Relaxed structures from a DFT study of interstitial Co at the extrinsic stacking fault on (111) in Si (Fd-3m)

They can include metastable forms and reference structures, such as a clean host or a free molecule. Learned potentials proposed many of the starting structures, and made any amorphous part.

A guest at one site (CoSi240, charge +1, net moment 2 μB), relaxed in r2SCAN:
241
Lattice="11.5496 -6.6682 0 0 13.3363 0 0 0 31.4698" pbc="T T T"
Co 2.889 1.669 1.162
Si 5.775 -3.326 2.341
Si 9.616 -3.326 2.346
Si 0.007 0.007 2.34
Si 7.718 0.019 2.331
Si 11.54 0.017 2.336
Si 9.627 3.348 2.341
Si 5.798 3.359 2.347
Si 3.874 6.687 2.331
Si 7.707 6.684 2.339
Si 1.92 9.989 2.346
Si 3.846 -0.039 2.378
Si 1.899 3.387 2.436
Si 7.697 -4.436 3.139
Si 5.805 -1.097 3.125
Si 9.628 -1.106 3.134
Si 7.711 2.233 3.136
Si 11.54 2.231 3.138
Si 1.934 5.622 3.125
Si 5.79 5.576 3.135
Si 9.626 5.569 3.131
Si 3.854 8.902 3.135
Si 1.909 12.205 3.149
Si 11.528 -4.442 3.154
Si 3.88 2.298 3.212
Si 11.535 -4.447 5.507
Si 5.772 -1.112 5.49
Si 9.62 -1.11 5.49
Si 3.842 2.198 5.549
Si 7.699 2.225 5.493
Si 11.544 2.218 5.493
Si 1.924 5.556 5.487
Si 5.776 5.555 5.491
Si 9.624 5.557 5.489
Si 3.848 8.888 5.491
Si 7.695 8.888 5.494
Si 1.918 12.213 5.505
Si 7.698 -2.225 6.274
Si 11.546 -2.22 6.275
Si 1.902 1.097 6.289
Si 5.786 1.103 6.291
Si 9.62 1.109 6.28
Si 3.849 4.446 6.276
Si 7.7 4.446 6.277
Si 11.541 4.438 6.283
Si 1.923 7.78 6.277
Si 5.771 7.777 6.279
Si 9.615 7.775 6.286
Si 3.85 11.11 6.277
Si 3.851 -2.223 8.635
Si 7.697 -2.222 8.633
Si 1.92 1.108 8.645
Si 5.778 1.109 8.645
Si 9.623 1.111 8.636
Si -0.001 4.447 8.633
Si 3.849 4.445 8.635
Si 7.7 4.446 8.634
Si 11.546 4.444 8.638
Si 1.924 7.778 8.634
Si 5.773 7.779 8.636
Si 9.621 7.778 8.641
Si 5.775 -3.335 9.418
Si 9.623 -3.333 9.416
Si 3.85 -0.001 9.419
Si 7.702 -0.002 9.424
Si 1.923 3.335 9.417
Si 5.775 3.335 9.417
Si 9.622 3.333 9.42
Si -0.001 6.669 9.418
Si 3.849 6.669 9.418
Si 7.697 6.667 9.421
Si 11.545 6.666 9.423
Si 1.925 10.002 9.416
Si 5.775 -3.334 11.773
Si 9.624 -3.332 11.771
Si 3.849 0 11.774
Si 7.701 -0.001 11.777
Si 1.924 3.335 11.772
Si 5.774 3.335 11.772
Si 9.624 3.334 11.774
Si 0 6.669 11.773
Si 3.849 6.668 11.773
Si 7.698 6.668 11.775
Si 11.548 6.668 11.776
Si 1.925 10.002 11.772
Si 7.7 -4.444 12.559
Si 1.925 -1.111 12.56
Si 5.775 -1.111 12.56
Si 9.626 -1.111 12.561
Si -0.001 2.224 12.558
Si 3.85 2.224 12.558
Si 7.699 2.223 12.56
Si 1.925 5.558 12.559
Si 5.774 5.558 12.561
Si 9.623 5.557 12.561
Si 0 8.892 12.559
Si 3.85 8.892 12.558
Si 7.701 -4.443 14.934
Si 1.926 -1.11 14.935
Si 5.776 -1.109 14.935
Si 9.626 -1.109 14.936
Si 0.001 2.225 14.934
Si 3.851 2.225 14.934
Si 7.7 2.225 14.935
Si 1.926 5.559 14.935
Si 5.775 5.559 14.935
Si 9.625 5.559 14.936
Si 0.001 8.893 14.934
Si 3.851 8.893 14.934
Si 5.776 -3.332 15.72
Si 9.626 -3.332 15.72
Si 0.001 0.002 15.719
Si 3.851 0.002 15.72
Si 7.701 0.002 15.72
Si 1.926 3.336 15.72
Si 5.775 3.336 15.72
Si 9.626 3.336 15.72
Si 0.001 6.671 15.72
Si 3.851 6.671 15.72
Si 7.7 6.671 15.72
Si 1.926 10.004 15.72
Si 5.777 -3.331 18.072
Si 9.627 -3.33 18.073
Si 0.003 0.004 18.072
Si 3.852 0.004 18.073
Si 7.702 0.004 18.072
Si 1.927 3.338 18.072
Si 5.777 3.338 18.073
Si 9.627 3.337 18.072
Si 0.003 6.672 18.073
Si 3.852 6.672 18.073
Si 7.702 6.672 18.072
Si 1.928 10.006 18.072
Si 9.627 -5.553 18.858
Si 3.852 -2.219 18.858
Si 7.701 -2.219 18.857
Si 1.927 1.115 18.859
Si 5.777 1.115 18.859
Si 9.627 1.115 18.858
Si 0.002 4.449 18.857
Si 3.852 4.45 18.858
Si 7.702 4.449 18.857
Si 1.927 7.783 18.859
Si 5.777 7.783 18.858
Si 0.003 11.117 18.857
Si 9.629 -5.552 21.233
Si 3.854 -2.218 21.233
Si 7.702 -2.217 21.231
Si 1.928 1.116 21.234
Si 5.779 1.116 21.234
Si 9.628 1.116 21.233
Si 0.003 4.451 21.232
Si 3.853 4.451 21.233
Si 7.705 4.451 21.231
Si 1.928 7.785 21.234
Si 5.778 7.784 21.234
Si 0.004 11.119 21.232
Si 5.778 -3.329 22.02
Si 9.627 -3.328 22.016
Si 0.004 0.005 22.02
Si 3.854 0.005 22.02
Si 7.704 0.004 22.021
Si 1.929 3.34 22.019
Si 5.78 3.34 22.016
Si 9.629 3.34 22.017
Si 0.003 6.674 22.02
Si 3.853 6.674 22.021
Si 7.704 6.674 22.018
Si 1.929 10.008 22.019
Si 5.779 -3.329 24.374
Si 9.625 -3.326 24.369
Si 0.003 0.005 24.375
Si 3.855 0.005 24.375
Si 7.704 0.004 24.377
Si 1.928 3.341 24.373
Si 5.783 3.343 24.369
Si 9.631 3.341 24.371
Si 0.003 6.675 24.374
Si 3.853 6.674 24.376
Si 7.705 6.675 24.372
Si 1.929 10.007 24.374
Si 0 2.231 25.147
Si 3.858 2.232 25.148
Si 7.705 -4.439 25.156
Si 1.929 -1.106 25.157
Si 5.779 -1.107 25.16
Si 9.63 -1.106 25.16
Si 7.707 2.23 25.152
Si 1.927 5.563 25.158
Si 5.781 5.565 25.154
Si 9.628 5.562 25.158
Si 0.005 8.897 25.157
Si 3.854 8.898 25.158
Si 7.707 -4.438 27.513
Si 11.542 -4.431 27.502
Si 1.929 -1.106 27.517
Si 5.781 -1.109 27.517
Si 9.63 -1.103 27.518
Si 3.876 2.243 27.503
Si 7.713 2.233 27.506
Si 1.928 5.566 27.515
Si 5.787 5.57 27.51
Si 9.627 5.562 27.515
Si 0.007 8.899 27.513
Si 3.855 8.897 27.515
Si 1.936 1.141 28.243
Si 9.628 -5.553 28.3
Si 3.854 -2.216 28.305
Si 7.707 -2.218 28.303
Si 5.792 1.119 28.285
Si 9.633 1.12 28.298
Si 0.006 4.451 28.303
Si 3.86 4.464 28.287
Si 7.703 4.451 28.303
Si 1.93 7.788 28.301
Si 5.783 7.79 28.299
Si 0.002 11.121 28.302
Si 1.897 1.043 30.58
Si 5.799 1.114 30.638
Si 3.868 4.471 30.644
Si 7.699 -2.222 30.659
Si 11.522 -2.232 30.668
Si 9.63 1.107 30.654
Si 7.701 4.439 30.662
Si 11.538 4.432 30.658
Si 1.923 7.774 30.657
Si 5.787 7.777 30.655
Si 9.616 7.775 30.657
Si 3.843 11.055 30.668
Si 3.878 -0.046 31.356
Si 7.711 -0.002 31.446
Si 1.932 3.378 31.415
Si 11.529 6.649 31.446
Si 3.857 6.687 31.446
Si 9.61 -3.348 31.461
Si 5.77 3.333 31.453
Si 9.62 3.324 31.454
Si 0.002 6.666 31.452
Si 7.7 6.66 31.452
Si 1.904 9.99 31.462
Si 5.787 9.991 31.456

A guest at one site (CoSi240, charge +1, net moment 2 μB), relaxed in r2SCAN:
241
Lattice="11.5496 -6.6682 0 0 13.3363 0 0 0 31.4698" pbc="T T T"
Si 5.775 -3.335 2.339
Si 9.625 -3.336 2.34
Si 0 -0.001 2.34
Si 3.849 -0.001 2.341
Si 7.7 -0.001 2.34
Si 1.925 3.333 2.339
Si 5.774 3.333 2.34
Si 9.625 3.333 2.339
Si 0 6.667 2.341
Si 3.85 6.667 2.34
Si 7.699 6.667 2.341
Si 1.925 10.001 2.34
Si 7.7 -4.447 3.123
Si 1.924 -1.112 3.123
Si 5.775 -1.113 3.122
Si 9.625 -1.113 3.123
Si 0 2.222 3.122
Si 3.849 2.222 3.123
Si 7.7 2.222 3.121
Si 1.925 5.555 3.123
Si 5.774 5.555 3.124
Si 9.625 5.556 3.123
Si 0 8.89 3.122
Si 3.85 8.89 3.121
Si 5.775 -1.113 5.479
Si 9.624 -1.113 5.48
Si 0 2.221 5.479
Si 3.849 2.221 5.48
Si 7.7 2.222 5.477
Si 1.924 5.555 5.48
Si 5.773 5.555 5.481
Si 9.624 5.556 5.479
Si 0 8.89 5.479
Si 3.85 8.89 5.477
Si 7.699 8.889 5.479
Si 1.924 12.224 5.48
Si 9.625 -5.558 6.262
Si 3.85 -2.224 6.261
Si 7.7 -2.225 6.263
Si 1.924 1.11 6.263
Si 5.775 1.111 6.259
Si 9.625 1.11 6.261
Si 0 4.444 6.263
Si 3.848 4.443 6.266
Si 7.699 4.444 6.262
Si 1.926 7.778 6.259
Si 5.775 7.778 6.262
Si -0.001 11.113 6.263
Si 3.849 -2.223 8.617
Si 7.697 -2.225 8.62
Si 1.924 1.109 8.621
Si 5.776 1.112 8.615
Si 9.625 1.109 8.617
Si -0.001 4.444 8.621
Si 3.847 4.443 8.624
Si 7.698 4.444 8.618
Si 11.548 4.442 8.62
Si 1.927 7.778 8.615
Si 5.774 7.778 8.618
Si 9.624 7.778 8.619
Si 9.623 -3.336 9.402
Si 3.853 0 9.397
Si 7.699 -0.001 9.399
Si 1.921 3.33 9.408
Si 5.774 3.333 9.403
Si 9.623 3.331 9.401
Si 0.003 6.669 9.397
Si 3.85 6.666 9.403
Si 7.699 6.667 9.401
Si 1.925 10 9.399
Si 5.772 10 9.401
Si -0.001 13.334 9.402
Si 3.857 0.002 11.75
Si 0.006 6.672 11.75
Si 9.61 -3.331 11.759
Si 7.696 0 11.752
Si 1.921 3.331 11.767
Si 5.773 3.334 11.757
Si 9.62 3.325 11.755
Si 3.85 6.665 11.757
Si 7.696 6.665 11.756
Si 11.546 6.652 11.759
Si 1.924 9.998 11.752
Si 5.766 10.001 11.755
Si 11.533 -4.456 12.535
Si 1.937 -1.114 12.531
Si 5.776 -1.114 12.545
Si 9.63 -1.102 12.531
Si 3.851 2.221 12.546
Si 7.695 2.219 12.548
Si 9.618 5.547 12.541
Si 1.925 5.557 12.546
Si 5.774 5.555 12.548
Si -0.001 8.892 12.545
Si 3.845 8.887 12.548
Si 7.689 8.888 12.541
Si 1.986 -1.112 14.9
Si 5.785 -1.115 14.92
Si 9.656 -1.06 14.9
Si 0.043 2.246 14.901
Si 3.869 2.228 14.92
Si 7.695 2.212 14.923
Si 9.614 5.527 14.916
Si 1.94 5.569 14.92
Si 5.783 5.56 14.923
Si 0.003 8.9 14.92
Si 3.839 8.89 14.923
Si 7.67 8.895 14.916
Si 9.547 -3.255 15.704
Si 3.878 0.014 15.725
Si 7.705 -0.007 15.72
Si 1.954 3.35 15.716
Si 5.784 3.34 15.72
Si 9.616 3.313 15.717
Si 0.027 6.684 15.725
Si 3.86 6.671 15.72
Si 7.708 6.672 15.721
Si 1.922 10.009 15.72
Si 5.753 10.004 15.717
Si 0.031 13.228 15.703
Co 10.587 -5.002 16.896
Si 9.594 -3.228 18.089
Si 3.872 -0.004 18.076
Si 7.703 -0.009 18.073
Si 1.917 3.328 18.072
Si 5.765 3.329 18.072
Si 9.597 3.316 18.068
Si 0.009 6.687 18.076
Si 3.841 6.66 18.072
Si 7.671 6.65 18.076
Si 1.92 10.007 18.073
Si 5.747 9.986 18.068
Si 0.077 13.255 18.089
Si 7.639 -2.224 18.893
Si 1.955 1.105 18.877
Si 5.785 1.11 18.87
Si 9.622 1.1 18.873
Si 3.842 4.44 18.87
Si 7.685 4.431 18.873
Si 11.519 4.392 18.893
Si 0.011 4.473 18.877
Si 1.93 7.788 18.87
Si 5.756 7.772 18.873
Si 9.582 7.754 18.892
Si 3.839 11.115 18.873
Si 3.848 -2.222 21.248
Si 5.78 1.113 21.245
Si 9.625 1.108 21.248
Si 3.851 4.445 21.245
Si 7.7 4.443 21.246
Si 1.93 7.781 21.245
Si 5.774 7.779 21.246
Si 9.641 -5.549 21.258
Si 7.688 -2.223 21.262
Si 1.936 1.112 21.251
Si 11.545 4.433 21.262
Si 0.007 4.453 21.252
Si 9.628 -3.32 22.033
Si 0.015 -0.005 22.033
Si 3.859 -0.001 22.038
Si 7.701 0.002 22.04
Si 1.929 3.335 22.037
Si 5.775 3.335 22.035
Si 9.619 3.328 22.043
Si 0.005 6.675 22.038
Si 3.852 6.666 22.035
Si 7.704 6.669 22.026
Si 1.928 10 22.04
Si 5.768 9.998 22.043
Si 9.626 -3.334 24.39
Si 0.001 -0.001 24.39
Si 3.853 0 24.392
Si 7.7 0 24.394
Si 1.926 3.333 24.392
Si 5.775 3.334 24.39
Si 9.622 3.331 24.396
Si 0.002 6.669 24.392
Si 3.851 6.667 24.39
Si 7.704 6.67 24.384
Si 1.926 10.001 24.394
Si 5.772 10 24.396
Si 7.7 -4.446 25.172
Si 1.928 -1.112 25.173
Si 5.776 -1.113 25.176
Si 9.627 -1.111 25.173
Si 0.001 2.222 25.173
Si 3.851 2.222 25.174
Si 7.698 2.222 25.178
Si 1.926 5.556 25.174
Si 5.778 5.557 25.169
Si 9.626 5.556 25.172
Si 0 8.891 25.176
Si 3.849 8.888 25.178
Si 7.701 -4.447 27.529
Si 1.925 -1.112 27.53
Si 5.775 -1.113 27.532
Si 9.626 -1.113 27.53
Si 0 2.221 27.53
Si 3.85 2.222 27.531
Si 7.699 2.222 27.533
Si 1.926 5.556 27.531
Si 5.777 5.557 27.527
Si 9.625 5.556 27.529
Si 0 8.89 27.532
Si 3.849 8.889 27.533
Si 9.625 -5.558 28.314
Si 3.85 -2.224 28.314
Si 7.701 -2.224 28.313
Si 1.925 1.111 28.313
Si 5.774 1.11 28.315
Si 9.625 1.11 28.314
Si 0.001 4.444 28.313
Si 3.852 4.445 28.312
Si 7.7 4.445 28.313
Si 1.925 7.778 28.315
Si 5.776 7.778 28.313
Si 0.001 11.113 28.313
Si 3.85 -2.224 30.67
Si 7.7 -2.224 30.67
Si 1.925 1.11 30.67
Si 5.774 1.11 30.671
Si 9.625 1.11 30.67
Si 0 4.444 30.67
Si 3.851 4.445 30.669
Si 7.7 4.445 30.67
Si 1.925 7.778 30.671
Si 5.775 7.778 30.67
Si 9.624 7.778 30.67
Si 0 11.113 30.67
Si 5.775 -3.335 31.452
Si 9.625 -3.335 31.453
Si 0 -0.001 31.453
Si 3.85 -0.001 31.454
Si 7.7 -0.001 31.453
Si 1.926 3.333 31.452
Si 5.775 3.333 31.453
Si 9.625 3.333 31.452
Si 0 6.667 31.454
Si 3.85 6.667 31.453
Si 7.7 6.667 31.454
Si 1.925 10.001 31.453

A guest at one site (CoSi240, charge +1, net moment 2 μB), relaxed in r2SCAN:
241
Lattice="11.5496 -6.6682 0 0 13.3363 0 0 0 31.4698" pbc="T T T"
Si 11.548 -6.668 2.346
Si 5.774 -3.332 2.346
Si 9.624 -3.333 2.343
Si 3.849 0.001 2.345
Si 7.699 0.001 2.345
Si 1.924 3.335 2.345
Si 5.774 3.335 2.345
Si 9.625 3.335 2.345
Si 0.001 6.669 2.346
Si 3.849 6.67 2.345
Si 7.7 6.67 2.345
Si 1.924 10.003 2.343
Si 7.7 -4.444 3.127
Si 1.924 -1.111 3.127
Si 5.774 -1.11 3.128
Si 9.625 -1.111 3.127
Si -0.001 2.224 3.127
Si 3.849 2.224 3.127
Si 7.7 2.224 3.127
Si 1.925 5.558 3.128
Si 5.774 5.558 3.127
Si 9.624 5.558 3.128
Si 0 8.892 3.127
Si 3.849 8.892 3.127
Si 7.699 -4.445 5.483
Si 1.925 -1.11 5.483
Si 5.774 -1.111 5.484
Si 9.624 -1.11 5.483
Si 0 2.224 5.483
Si 3.849 2.224 5.483
Si 7.699 2.224 5.483
Si 1.924 5.558 5.484
Si 5.774 5.558 5.483
Si 9.624 5.558 5.484
Si -0.001 8.892 5.483
Si 3.849 8.892 5.483
Si 9.625 -5.555 6.266
Si 3.849 -2.223 6.266
Si 7.699 -2.223 6.266
Si 11.548 -2.221 6.266
Si 1.924 1.112 6.266
Si 5.774 1.112 6.266
Si 9.625 1.112 6.266
Si 3.849 4.447 6.266
Si 7.699 4.447 6.266
Si 1.924 7.781 6.266
Si 5.774 7.781 6.266
Si 0.001 11.115 6.266
Si 9.626 -5.554 8.622
Si 7.699 -2.224 8.622
Si 11.547 -2.22 8.622
Si 1.924 1.112 8.622
Si 5.774 1.111 8.622
Si 9.625 1.112 8.622
Si 3.848 4.447 8.622
Si 7.7 4.447 8.622
Si 1.922 7.782 8.622
Si 5.774 7.781 8.622
Si 0.002 11.116 8.622
Si 3.849 11.112 8.622
Si 5.774 -3.333 9.407
Si 9.624 -3.333 9.408
Si 0 0.001 9.407
Si 3.849 -0.002 9.401
Si 7.7 -0.002 9.401
Si 1.922 3.336 9.401
Si 5.774 3.335 9.401
Si 9.627 3.336 9.401
Si -0.001 6.67 9.407
Si 3.847 6.671 9.401
Si 7.702 6.671 9.401
Si 1.925 10.003 9.408
Si 5.774 -3.334 11.763
Si 9.624 -3.333 11.763
Si 0 0.001 11.763
Si 3.848 -0.006 11.754
Si 7.7 -0.006 11.754
Si 11.548 0.001 11.763
Si 1.917 3.338 11.754
Si 5.774 3.335 11.755
Si 9.631 3.338 11.754
Si 3.843 6.674 11.754
Si 7.705 6.674 11.754
Si 1.924 10.003 11.763
Si 5.774 -1.11 12.548
Si 3.842 2.219 12.525
Si 7.707 2.219 12.525
Si 1.924 5.558 12.548
Si 5.774 5.567 12.525
Si 9.624 5.558 12.548
Si 7.7 -4.444 12.552
Si 11.548 -4.444 12.552
Si 1.924 -1.111 12.552
Si 9.625 -1.111 12.552
Si 0 8.892 12.552
Si 3.849 8.893 12.552
Si 7.701 -4.443 14.928
Si 11.548 -4.444 14.929
Si 1.924 -1.111 14.928
Si 5.775 -1.112 14.924
Si 9.625 -1.111 14.928
Si 3.818 2.206 14.895
Si 7.731 2.206 14.895
Si 1.923 5.559 14.924
Si 5.775 5.595 14.895
Si 9.627 5.559 14.924
Si 0.001 8.893 14.928
Si 3.849 8.893 14.928
Si 5.775 3.336 15.556
Si 5.775 -3.334 15.717
Si 9.624 -3.333 15.72
Si 0 0.002 15.717
Si 3.852 -0.003 15.717
Si 7.697 -0.003 15.717
Si 1.922 3.339 15.717
Si 9.627 3.339 15.717
Si -0.001 6.67 15.717
Si 3.845 6.67 15.717
Si 7.704 6.67 15.717
Si 1.925 10.004 15.72
Si 5.774 3.335 17.856
Si 5.775 -3.325 18.069
Si 9.624 -3.333 18.073
Si 3.844 0.014 18.072
Si 7.704 0.016 18.072
Si 1.935 3.324 18.072
Si 9.616 3.324 18.072
Si 0.006 6.665 18.069
Si 3.864 6.668 18.072
Si 7.684 6.666 18.072
Si 11.542 6.666 18.069
Si 1.925 10.003 18.074
Si 3.852 -2.214 18.864
Si 7.697 -2.213 18.864
Si 1.916 1.108 18.864
Si 5.773 1.129 18.863
Si 9.633 1.108 18.864
Si 0.008 4.444 18.864
Si 3.864 4.439 18.863
Si 7.685 4.438 18.863
Si 11.542 4.445 18.864
Si 1.93 7.775 18.864
Si 5.774 7.791 18.864
Si 9.618 7.775 18.864
Co 5.776 3.336 20.051
Si 3.852 -2.213 21.236
Si 7.697 -2.214 21.236
Si 1.916 1.108 21.235
Si 5.775 1.129 21.237
Si 9.633 1.108 21.235
Si 0.007 4.445 21.236
Si 3.864 4.438 21.237
Si 7.685 4.439 21.237
Si 11.541 4.444 21.236
Si 1.931 7.775 21.236
Si 5.775 7.791 21.235
Si 9.619 7.776 21.236
Si 5.774 -3.325 22.032
Si 9.624 -3.332 22.028
Si 3.845 0.016 22.029
Si 7.705 0.015 22.029
Si 1.933 3.324 22.029
Si 9.614 3.324 22.029
Si 0.007 6.666 22.032
Si 3.865 6.667 22.029
Si 7.685 6.668 22.029
Si 11.542 6.665 22.032
Si 1.925 10.003 22.028
Si 5.775 3.336 22.245
Si 5.775 -3.333 24.386
Si 9.624 -3.333 24.384
Si 0 0.002 24.386
Si 3.851 -0.003 24.386
Si 7.697 -0.003 24.386
Si 1.922 3.339 24.386
Si 9.627 3.339 24.386
Si -0.001 6.67 24.386
Si 3.845 6.67 24.386
Si 7.704 6.67 24.386
Si 1.925 10.004 24.384
Si 5.775 3.335 24.549
Si 7.7 -4.442 25.172
Si 11.548 -4.444 25.172
Si 1.924 -1.111 25.172
Si 5.775 -1.112 25.175
Si 9.626 -1.111 25.172
Si 3.818 2.206 25.206
Si 7.731 2.206 25.206
Si 1.923 5.559 25.175
Si 5.775 5.595 25.206
Si 9.626 5.559 25.175
Si 0.001 8.892 25.172
Si 3.849 8.894 25.172
Si 7.7 -4.444 27.53
Si 1.925 -1.111 27.53
Si 5.774 -1.112 27.532
Si 9.624 -1.111 27.53
Si -0.001 2.224 27.53
Si 1.923 5.559 27.532
Si 9.625 5.559 27.532
Si 0 8.893 27.53
Si 3.849 8.892 27.53
Si 3.842 2.22 27.557
Si 7.707 2.22 27.557
Si 5.774 5.566 27.557
Si 9.624 -5.555 28.315
Si 3.849 -2.222 28.315
Si 7.7 -2.222 28.315
Si 1.916 1.108 28.326
Si 5.774 1.108 28.323
Si 9.633 1.108 28.326
Si -0.001 4.446 28.315
Si 3.846 4.449 28.323
Si 7.703 4.449 28.323
Si 1.925 7.782 28.315
Si 5.775 7.791 28.326
Si 0 11.115 28.315
Si 9.624 -5.555 30.673
Si 3.849 -2.222 30.673
Si 7.699 -2.222 30.673
Si 1.921 1.111 30.68
Si 5.774 1.111 30.678
Si 9.627 1.111 30.68
Si -0.001 4.446 30.673
Si 3.848 4.447 30.678
Si 7.7 4.447 30.678
Si 1.924 7.781 30.673
Si 5.774 7.784 30.68
Si 0 11.115 30.673
Si 5.774 -3.33 31.46
Si 9.624 -3.333 31.456
Si 3.849 0 31.459
Si 7.7 0 31.459
Si 1.923 3.335 31.459
Si 5.774 3.335 31.458
Si 9.626 3.335 31.459
Si 0.003 6.668 31.46
Si 3.849 6.671 31.459
Si 7.7 6.671 31.459
Si 11.546 6.668 31.46
Si 1.925 10.003 31.456
